Relaxed surfaces of RbAs4O6Br (P6/mmm)

Miller indices refer to the conventional cell with roughly a = 5.4 Å, c = 9.6 Å. A slab's termination, or an adsorbate's site, needn't be the most stable one. Unless it was free, the lattice is the bulk crystal's, which may come from another functional.

A (0001) slab (16 As, 4 Br, 24 O and 4 Rb atoms), relaxed in r2SCAN+rVV10:
48
Lattice="5.3051 0 0 0 9.1887 0 0 0 33.97" pbc="T T F"
Br 0 0 8.65
As 2.653 1.512 9.831
As 2.653 7.677 9.831
As 0 3.04 9.854
As 0 6.148 9.854
O 2.653 0 10.818
O 1.349 2.336 10.81
O 3.956 2.336 10.81
O 0 4.594 10.797
O 1.349 6.852 10.81
O 3.956 6.852 10.81
Rb 0 0 12.45
Rb 2.653 4.594 12.548
O 2.653 0 14.175
O 1.326 2.297 14.182
O 3.98 2.297 14.182
O 0 4.594 14.189
O 1.326 6.892 14.182
O 3.98 6.892 14.182
As 2.653 1.528 15.145
As 2.653 7.66 15.145
As 0 3.06 15.151
As 0 6.129 15.151
Br 0 0 16.997
Br 2.653 4.594 16.973
As 2.653 1.535 18.819
As 0 3.066 18.825
As 0 6.123 18.825
As 2.653 7.654 18.819
O 2.653 0 19.781
O 1.327 2.298 19.788
O 3.978 2.298 19.788
O 0 4.594 19.795
O 1.327 6.891 19.788
O 3.978 6.891 19.788
Rb 0 0 21.422
Rb 2.653 4.594 21.52
O 2.653 0 23.173
O 1.304 2.258 23.16
O 4.001 2.258 23.16
O 0 4.594 23.152
O 1.304 6.931 23.16
O 4.001 6.931 23.16
As 2.653 1.554 24.116
As 0 3.082 24.14
As 0 6.106 24.14
As 2.653 7.635 24.116
Br 2.653 4.594 25.32

A (0001) slab (24 As, 6 Br, 36 O and 6 Rb atoms), relaxed in r2SCAN+rVV10 with the first 26 atoms held:
72
Lattice="5.3051 0 0 0 9.1887 0 0 0 43.0051" pbc="T T F"
Br 0 0 16.985
Br 2.653 4.594 16.985
As 2.653 1.531 18.824
As 0 3.063 18.824
As 0 6.126 18.824
As 2.653 7.657 18.824
O 2.653 0 19.815
O 1.326 2.297 19.815
O 3.979 2.297 19.815
O 0 4.594 19.815
O 1.326 6.892 19.815
O 3.979 6.892 19.815
Rb 0 0 21.503
Rb 2.653 4.594 21.503
O 2.653 0 23.19
O 1.326 2.297 23.19
O 3.979 2.297 23.19
O 0 4.594 23.19
O 1.326 6.892 23.19
O 3.979 6.892 23.19
As 2.653 1.531 24.181
As 0 3.063 24.181
As 0 6.126 24.181
As 2.653 7.657 24.181
Br 0 0 26.02
Br 2.653 4.594 26.02
Br 0 0 8.65
As 2.653 1.512 9.831
As 2.653 7.677 9.831
As 0 3.04 9.854
As 0 6.148 9.854
O 2.653 0 10.818
O 1.349 2.336 10.81
O 3.956 2.336 10.81
O 0 4.594 10.797
O 1.349 6.852 10.81
O 3.956 6.852 10.81
Rb 0 0 12.45
Rb 2.653 4.594 12.548
O 2.653 0 14.175
O 1.326 2.297 14.182
O 3.98 2.297 14.182
O 0 4.594 14.189
O 1.326 6.892 14.182
O 3.98 6.892 14.182
As 2.653 1.528 15.145
As 2.653 7.66 15.145
As 0 3.06 15.151
As 0 6.129 15.151
As 2.653 1.535 27.854
As 0 3.066 27.86
As 0 6.123 27.86
As 2.653 7.654 27.854
O 2.653 0 28.816
O 1.327 2.298 28.823
O 3.978 2.298 28.823
O 0 4.594 28.83
O 1.327 6.891 28.823
O 3.978 6.891 28.823
Rb 0 0 30.457
Rb 2.653 4.594 30.555
O 2.653 0 32.208
O 1.304 2.258 32.195
O 4.001 2.258 32.195
O 0 4.594 32.187
O 1.304 6.931 32.195
O 4.001 6.931 32.195
As 2.653 1.554 33.151
As 0 3.082 33.175
As 0 6.106 33.175
As 2.653 7.635 33.151
Br 2.653 4.594 34.355
